Relaxed structures: Pm-3m KMnF3(100) on F-43m GaSb(100)

1 cell of KMnF3(100) on 2 of GaSb(100), with [01-1] along [001]; the film is strained by +4.0% and +4.0% in the plane and −2.5% along its normal. The learned potential PET-MAD placed the film on the substrate, for up to three pairs of terminations. DFT then relaxed up to 6 Å on each side of the interface, with the rest of the substrate held and the rest of the film rigid, and the same atoms of each slab alone.

The interface (30 F, 16 Ga, 10 K, 10 Mn and 16 Sb atoms), relaxed in r2SCAN+rVV10:
82
Lattice="4.3202 4.3202 0 -4.3202 4.3202 0 0 0 56" pbc="T T F"
Ga -4.312 4.32 7.16
Sb -1.821 4.32 7.275
Sb 1.836 4.323 7.279
Ga -2.161 2.16 8.885
Ga 2.159 2.159 8.882
Sb 0 2.151 10.457
Sb -0.001 6.491 10.456
Ga 0 0 11.975
Ga 0 4.32 11.975
Sb -2.16 4.32 13.503
Sb 2.16 4.32 13.503
Ga -2.16 2.16 15.03
Ga 2.16 2.16 15.03
Sb 0 2.16 16.557
Sb 0 6.48 16.557
Ga 0 0 18.085
Ga 0 4.32 18.085
Sb -2.16 4.32 19.612
Sb 2.16 4.32 19.612
Ga -2.16 2.16 21.14
Ga 2.16 2.16 21.14
Sb 0 2.16 22.667
Sb 0 6.48 22.667
Ga 0 0 24.195
Ga 0 4.32 24.195
Sb -2.15 4.305 25.736
Sb 2.142 4.332 25.694
Ga 2.047 2.188 27.215
Ga 2.107 6.442 27.281
Sb -0.017 1.818 28.837
Sb -0.098 6.662 28.762
Ga -0.328 4.259 29.683
F -1.794 3.883 30.921
F 0.845 4.39 31.267
Mn 0.57 7.281 31.372
Mn 1.002 2.269 31.468
F -1.384 6.751 32.006
F 0.362 0.487 32.167
F 1.067 6.721 33.297
F 0.437 2.782 33.392
K -1.466 4.573 33.537
K 2.564 4.625 33.562
F -1.545 6.794 35.333
Mn 0.579 2.465 35.393
F -3.721 4.638 35.385
Mn 0.616 6.807 35.356
F -1.563 2.455 35.537
F 0.57 4.66 35.472
F 0.583 2.481 37.411
K -1.577 4.641 37.411
K 2.743 4.641 37.411
F 0.583 6.801 37.411
F -1.577 2.481 39.435
Mn 0.583 2.481 39.435
F -3.737 4.641 39.435
F 0.583 4.641 39.435
F -1.577 6.801 39.435
Mn 0.583 6.801 39.435
F 0.583 2.481 41.459
K -1.577 4.641 41.459
K 2.743 4.641 41.459
F 0.583 6.801 41.459
F -1.577 2.481 43.483
Mn 0.583 2.481 43.483
F -3.737 4.641 43.483
F 0.583 4.641 43.483
F -1.577 6.801 43.483
Mn 0.583 6.801 43.483
K -1.579 4.639 45.339
K 2.741 4.64 45.336
F 0.581 2.477 45.414
F 0.584 6.801 45.415
F -1.579 2.477 47.292
F -3.739 4.641 47.293
F 0.582 4.641 47.289
F -1.579 6.798 47.29
Mn 0.58 2.478 47.363
Mn 0.58 6.799 47.363
K -1.573 4.639 48.98
K 2.741 4.635 48.98
F 0.582 2.486 49.262
F 0.576 6.797 49.263

The strained slab of Pm-3m KMnF3(100) alone (30 F, 10 K and 10 Mn atoms), relaxed in r2SCAN+rVV10:
50
Lattice="4.3202 4.3202 0 -4.3202 4.3202 0 0 0 32" pbc="T T F"
F -1.768 2.377 7.01
Mn 0.417 2.397 6.982
F -3.925 4.548 6.972
F 0.38 4.552 7.011
F -1.771 6.713 6.975
Mn 0.398 6.736 6.982
K -1.711 4.531 8.925
K 2.534 4.611 8.924
F 0.414 2.377 8.983
F 0.383 6.736 8.983
F -1.761 2.409 10.983
Mn 0.404 2.39 11.015
F -3.946 4.554 11.035
F 0.41 4.557 10.981
F -1.764 6.693 11.034
Mn 0.392 6.723 11.015
F 0.397 2.395 13.044
K -1.763 4.555 13.044
K 2.557 4.555 13.044
F 0.397 6.715 13.044
F -1.763 2.395 15.069
Mn 0.397 2.395 15.069
F -3.923 4.555 15.069
F 0.397 4.555 15.069
F -1.763 6.715 15.069
Mn 0.397 6.715 15.069
F 0.397 2.395 17.092
K -1.763 4.555 17.092
K 2.557 4.555 17.092
F 0.397 6.715 17.092
F -1.763 2.395 19.116
Mn 0.397 2.395 19.116
F -3.923 4.555 19.116
F 0.397 4.555 19.116
F -1.763 6.715 19.116
Mn 0.397 6.715 19.116
F 0.395 2.391 21.048
K -1.765 4.552 20.972
K 2.555 4.553 20.97
F 0.398 6.714 21.048
F -1.765 2.391 22.926
F -3.925 4.555 22.927
F 0.396 4.555 22.922
F -1.765 6.712 22.923
Mn 0.394 2.392 22.997
Mn 0.394 6.713 22.997
K 2.555 4.549 24.613
K -1.759 4.552 24.614
F 0.396 2.399 24.896
F 0.389 6.71 24.896

The interface (30 F, 16 Ga, 10 K, 10 Mn and 16 Sb atoms), relaxed in r2SCAN+rVV10:
82
Lattice="4.3202 4.3202 0 -4.3202 4.3202 0 0 0 56" pbc="T T F"
Ga -4.312 4.32 6.829
Sb -1.821 4.32 6.945
Sb 1.836 4.323 6.949
Ga -2.161 2.16 8.555
Ga 2.159 2.159 8.552
Sb 0 2.151 10.126
Sb -0.001 6.491 10.125
Ga 0 0 11.645
Ga 0 4.32 11.645
Sb -2.16 4.32 13.172
Sb 2.16 4.32 13.172
Ga -2.16 2.16 14.7
Ga 2.16 2.16 14.7
Sb 0 2.16 16.227
Sb 0 6.48 16.227
Ga 0 0 17.754
Ga 0 4.32 17.754
Sb -2.16 4.32 19.282
Sb 2.16 4.32 19.282
Ga -2.16 2.16 20.809
Ga 2.16 2.16 20.809
Sb 0 2.16 22.337
Sb 0 6.48 22.337
Ga 0 0 23.864
Ga 0 4.32 23.864
Sb -2.152 4.321 25.381
Sb 2.151 4.321 25.389
Ga -2.146 2.167 26.917
Ga -2.146 6.474 26.917
Sb 0.006 1.838 28.518
Sb 0.006 6.803 28.517
Ga 0.062 4.321 29.108
F 0.185 4.322 31.181
F -3.696 4.323 31.416
K -2.007 2.248 31.541
K -2 6.409 31.545
F 2.393 4.323 33.249
Mn -4.073 4.328 33.321
Mn 0.255 4.326 33.32
F 0.223 2.201 33.367
F 0.229 6.45 33.368
F -1.848 4.33 33.494
K -1.886 2.164 35.382
F -4.109 4.323 35.354
F 0.375 4.322 35.364
K -1.883 6.494 35.383
F 0.287 2.166 37.391
Mn -4.034 4.326 37.391
F -1.873 4.326 37.391
Mn 0.287 4.326 37.391
F 2.447 4.326 37.391
F 0.287 6.486 37.391
K -1.873 2.166 39.415
F -4.034 4.326 39.415
F 0.287 4.326 39.415
K -1.873 6.486 39.415
F 0.287 2.166 41.439
Mn -4.034 4.326 41.439
F -1.873 4.326 41.439
Mn 0.287 4.326 41.439
F 2.447 4.326 41.439
F 0.287 6.486 41.439
K -1.873 2.166 43.463
F -4.034 4.326 43.463
F 0.287 4.326 43.463
K -1.873 6.486 43.463
F 0.279 2.157 45.342
F -1.868 4.327 45.348
Mn -3.983 4.322 45.386
Mn 0.28 4.26 45.387
F 2.418 4.297 45.438
F 0.308 6.513 45.438
F 0.139 4.276 47.312
F -3.994 4.47 47.31
K -1.932 1.982 47.398
K -1.695 6.525 47.397
Mn 0.248 4.006 49.259
F 2.075 4.238 49.291
Mn -3.723 4.357 49.255
F 0.365 6.85 49.283
F 0.318 1.911 49.404
F -1.627 4.287 49.404

The strained slab of Pm-3m KMnF3(100) alone (30 F, 10 K and 10 Mn atoms), relaxed in r2SCAN+rVV10:
50
Lattice="4.3202 4.3202 0 -4.3202 4.3202 0 0 0 32" pbc="T T F"
F -4.035 4.33 6.857
F 0.285 4.33 6.857
K -1.877 2.164 7.192
K -1.877 6.484 7.192
F 0.284 2.166 8.946
Mn -4.035 4.327 8.853
F -1.876 4.325 8.946
Mn 0.285 4.327 8.853
F 2.444 4.325 8.946
F 0.284 6.486 8.946
F -4.034 4.327 10.88
F 0.286 4.327 10.88
K -1.873 2.167 10.952
K -1.873 6.487 10.952
F 0.289 2.168 12.883
Mn -4.031 4.328 12.883
F -1.871 4.328 12.883
Mn 0.289 4.328 12.883
F 2.449 4.328 12.883
F 0.289 6.488 12.883
K -1.871 2.168 14.906
F -4.031 4.328 14.906
F 0.289 4.328 14.906
K -1.871 6.488 14.906
F 0.289 2.168 16.93
Mn -4.031 4.328 16.93
F -1.871 4.328 16.93
Mn 0.289 4.328 16.93
F 2.449 4.328 16.93
F 0.289 6.488 16.93
K -1.871 2.168 18.954
F -4.031 4.328 18.954
F 0.289 4.328 18.954
K -1.871 6.488 18.954
F 0.282 2.159 20.833
F -1.865 4.329 20.839
Mn -3.98 4.324 20.878
Mn 0.282 4.262 20.878
F 2.421 4.299 20.929
F 0.31 6.516 20.93
F 0.142 4.278 22.804
F -3.991 4.472 22.802
K -1.929 1.984 22.89
K -1.692 6.527 22.888
Mn -3.721 4.359 24.746
Mn 0.25 4.008 24.75
F 2.078 4.24 24.782
F 0.368 6.852 24.774
F 0.321 1.913 24.896
F -1.624 4.29 24.895

The interface (30 F, 16 Ga, 10 K, 10 Mn and 16 Sb atoms), relaxed in r2SCAN+rVV10:
82
Lattice="4.3202 4.3202 0 -4.3202 4.3202 0 0 0 60.48" pbc="T T F"
Sb 2.071 4.321 7.919
Ga 2.164 2.728 9.904
Ga 2.168 5.904 9.907
Sb 0.003 2.159 11.327
Sb 0.004 6.491 11.323
Ga -4.298 4.324 12.879
Ga -0.023 4.326 12.868
Sb -2.16 4.32 14.408
Sb 2.16 4.32 14.408
Ga -2.16 2.16 15.935
Ga 2.16 2.16 15.935
Sb 0 2.16 17.462
Sb 0 6.48 17.462
Ga 0 0 18.99
Ga 0 4.32 18.99
Sb -2.16 4.32 20.517
Sb 2.16 4.32 20.517
Ga -2.16 2.16 22.045
Ga 2.16 2.16 22.045
Sb 0 2.16 23.572
Sb 0 6.48 23.572
Ga 0 0 25.1
Ga 0 4.32 25.1
Sb -2.16 4.32 26.627
Sb 2.16 4.32 26.627
Ga 2.141 6.475 28.102
Ga 2.15 2.183 28.19
Sb -0.079 2.107 29.681
Sb 0.046 6.417 29.695
Ga -3.798 4.266 31.092
Ga -0.558 4.253 31.119
Sb -2.192 5.179 32.852
F 1.877 5.555 34.751
Mn -2.451 3.316 34.974
Mn 1.875 3.528 35.061
F -0.213 7.755 35.061
F -0.371 3.471 35.156
F -2.487 5.877 35.535
K -0.324 1.358 37.013
F -2.49 3.241 36.988
F 1.89 3.949 37.034
K -0.316 5.642 37.017
Mn -2.479 3.536 39.009
F -0.31 3.548 39.013
Mn 1.848 3.579 39.022
F -2.468 5.714 38.95
F -0.32 7.884 39.042
F 1.831 5.732 39.206
K -0.319 1.419 41.05
F -2.479 3.579 41.05
F 1.841 3.579 41.05
K -0.319 5.739 41.05
Mn -2.479 3.579 43.074
F -0.319 3.579 43.074
Mn 1.841 3.579 43.074
F -2.479 5.739 43.074
F 1.841 5.739 43.074
F -0.319 7.899 43.074
K -0.319 1.419 45.098
F -2.479 3.579 45.098
F 1.841 3.579 45.098
K -0.319 5.739 45.098
Mn -2.479 3.579 47.121
F -0.319 3.579 47.121
Mn 1.841 3.579 47.121
F -2.479 5.739 47.121
F 1.841 5.739 47.121
F -0.319 7.899 47.121
K -0.321 1.418 48.975
K -0.321 5.737 48.977
F -2.478 3.579 49.053
F 1.84 3.576 49.053
F -0.32 3.576 50.931
F -2.481 5.739 50.932
F 1.84 5.739 50.927
F -0.321 7.896 50.928
Mn -2.482 3.577 51.002
Mn 1.838 3.576 51.002
K -0.321 1.413 52.618
K -0.315 5.737 52.619
F -2.486 3.575 52.901
F 1.84 3.584 52.901
